Relaxed structures: Au(111) on WO3(−101) (monoclinic tungsten trioxide structure)

The metal film is strained to fit the substrate, and the learned potential PET-MAD placed it. DFT then relaxed the substrate's upper half and the film's two nearest planes, with the rest of the film rigid.

The substrate's slab alone (96 O and 32 W atoms), relaxed in r2SCAN+rVV10:
128
Lattice="-7.6194 7.4324 0 -7.6194 -7.4324 0 0 0 36.5303" pbc="T T F"
O -10.736 -3.789 5.501
O -11.168 0.102 5.5
O -3.549 0.102 5.5
O -10.736 3.643 5.501
W -10.818 -3.649 7.18
W -11.04 0.087 7.182
W -3.421 0.087 7.182
W -10.818 3.783 7.18
O -10.7 -1.817 7.352
O -3.081 -1.817 7.352
O -11.15 1.896 7.521
O -3.531 1.896 7.521
O -9.154 -3.916 8.002
O -4.948 -3.485 8.006
O -12.684 -0.242 8.013
O -5.064 -0.242 8.013
O -9.255 0.184 7.977
O -1.636 0.184 7.977
O -9.154 3.516 8.002
O -4.948 3.947 8.006
O -7.039 -3.47 9.605
O -14.818 -0.379 9.626
O -7.199 -0.379 9.626
O -13.097 1.789 9.605
O -5.478 1.789 9.605
O -7.039 3.962 9.605
O -9.336 -1.934 9.701
O -9.336 5.498 9.701
W -5.035 -3.921 9.832
W -9.236 -0.148 9.821
W -1.616 -0.148 9.821
W -5.035 3.512 9.832
W -8.735 -3.847 9.886
W -13.09 -0.205 9.907
W -5.47 -0.205 9.907
W -8.735 3.585 9.886
O -10.971 0.192 10.033
O -3.351 0.192 10.033
O -8.686 -5.637 10.076
O -10.899 -4.053 10.058
O -8.686 1.796 10.076
O -10.899 3.38 10.058
O -12.616 -1.916 10.191
O -4.997 -1.916 10.191
O -5.533 -3.999 11.713
O -8.776 -3.454 11.703
O -8.792 -0.272 11.707
O -1.172 -0.272 11.707
O -13.131 0.277 11.705
O -5.512 0.277 11.705
O -5.533 3.433 11.713
O -8.776 3.978 11.703
O -10.969 -3.924 13.229
O -12.62 -1.792 13.18
O -5.001 -1.792 13.18
O -10.873 0.377 13.228
O -3.254 0.377 13.228
O -10.969 3.509 13.229
O -8.666 -5.502 13.272
O -8.666 1.931 13.272
W -5.446 -3.503 13.497
W -8.751 0.16 13.502
W -1.131 0.16 13.502
W -5.446 3.93 13.497
W -9.283 -3.557 13.569
W -12.588 0.214 13.574
W -4.968 0.214 13.574
W -9.283 3.876 13.569
O -7.166 -3.334 13.807
O -9.372 -1.783 13.765
O -14.676 -0.211 13.807
O -7.056 -0.211 13.807
O -7.166 4.099 13.807
O -9.372 5.649 13.765
O -13.043 1.924 13.858
O -5.424 1.924 13.858
O -9.231 -3.975 15.368
O -4.917 -3.451 15.368
O -12.507 -0.273 15.361
O -4.887 -0.273 15.361
O -9.239 0.246 15.372
O -1.62 0.246 15.372
O -9.231 3.458 15.368
O -4.917 3.981 15.368
O -13.049 1.796 16.89
O -5.429 1.796 16.89
O -9.356 -1.925 17.011
O -14.75 -0.352 17.025
O -7.13 -0.352 17.025
O -9.356 5.507 17.011
O -7.063 -3.52 17.051
O -7.063 3.912 17.051
W -4.946 -3.931 17.169
W -12.994 -0.214 17.242
W -5.374 -0.214 17.242
W -9.295 -0.137 17.193
W -1.676 -0.137 17.193
W -4.946 3.501 17.169
W -8.798 -3.87 17.253
W -8.798 3.563 17.253
O -8.69 -5.654 17.365
O -10.835 -4.111 17.441
O -8.69 1.778 17.365
O -10.835 3.321 17.441
O -12.542 -1.931 17.462
O -4.923 -1.931 17.462
O -10.99 0.251 17.462
O -3.371 0.251 17.462
O -5.348 -3.955 19.061
O -8.783 -3.54 19.1
O -8.876 -0.196 19.074
O -1.257 -0.196 19.074
O -13.075 0.223 19.069
O -5.456 0.223 19.069
O -5.348 3.477 19.061
O -8.783 3.893 19.1
O -6.886 -1.822 19.554
O -6.886 5.61 19.554
O -7.324 -5.536 19.709
O -7.324 1.896 19.709
W -6.997 -3.632 19.889
W -14.825 0.066 19.891
W -7.206 0.066 19.891
W -6.997 3.8 19.889
O -6.876 -3.622 21.57
O -14.902 -0.064 21.571
O -7.283 -0.064 21.571
O -6.876 3.81 21.57

The strained film alone (60 Au atoms), relaxed in r2SCAN+rVV10:
60
Lattice="-7.6194 7.4324 0 -7.6194 -7.4324 0 0 0 36.5303" pbc="T T F"
Au -7.12 -4.366 23.988
Au -9.659 -2.88 23.988
Au -4.58 -2.88 23.988
Au -12.199 -1.393 23.988
Au -7.12 -1.393 23.988
Au -2.04 -1.393 23.988
Au -14.739 0.093 23.988
Au -9.659 0.093 23.988
Au -4.58 0.093 23.988
Au -12.199 1.58 23.988
Au -7.12 1.58 23.988
Au -2.04 1.58 23.988
Au -9.659 3.066 23.988
Au -4.58 3.066 23.988
Au -7.12 4.553 23.988
Au -7.947 -5.851 26.304
Au -10.487 -4.365 26.304
Au -5.407 -4.365 26.304
Au -7.947 -2.878 26.304
Au -10.487 -1.392 26.304
Au -5.407 -1.392 26.304
Au -13.027 0.094 26.304
Au -7.947 0.094 26.304
Au -2.867 0.094 26.304
Au -10.487 1.581 26.304
Au -5.407 1.581 26.304
Au -7.947 3.067 26.304
Au -10.487 4.554 26.304
Au -5.407 4.554 26.304
Au -7.947 6.04 26.304
Au -6.237 -5.848 28.591
Au -8.777 -4.362 28.591
Au -11.317 -2.875 28.591
Au -6.237 -2.875 28.591
Au -8.777 -1.389 28.591
Au -3.697 -1.389 28.591
Au -11.317 0.097 28.591
Au -6.237 0.097 28.591
Au -1.158 0.097 28.591
Au -8.777 1.584 28.591
Au -3.697 1.584 28.591
Au -11.317 3.07 28.591
Au -6.237 3.07 28.591
Au -8.777 4.557 28.591
Au -6.237 6.043 28.591
Au -7.084 -4.362 30.958
Au -9.624 -2.875 30.958
Au -4.544 -2.875 30.958
Au -12.163 -1.389 30.958
Au -7.084 -1.389 30.958
Au -2.004 -1.389 30.958
Au -14.703 0.098 30.958
Au -9.624 0.098 30.958
Au -4.544 0.098 30.958
Au -12.163 1.584 30.958
Au -7.084 1.584 30.958
Au -2.004 1.584 30.958
Au -9.624 3.07 30.958
Au -4.544 3.07 30.958
Au -7.084 4.557 30.958
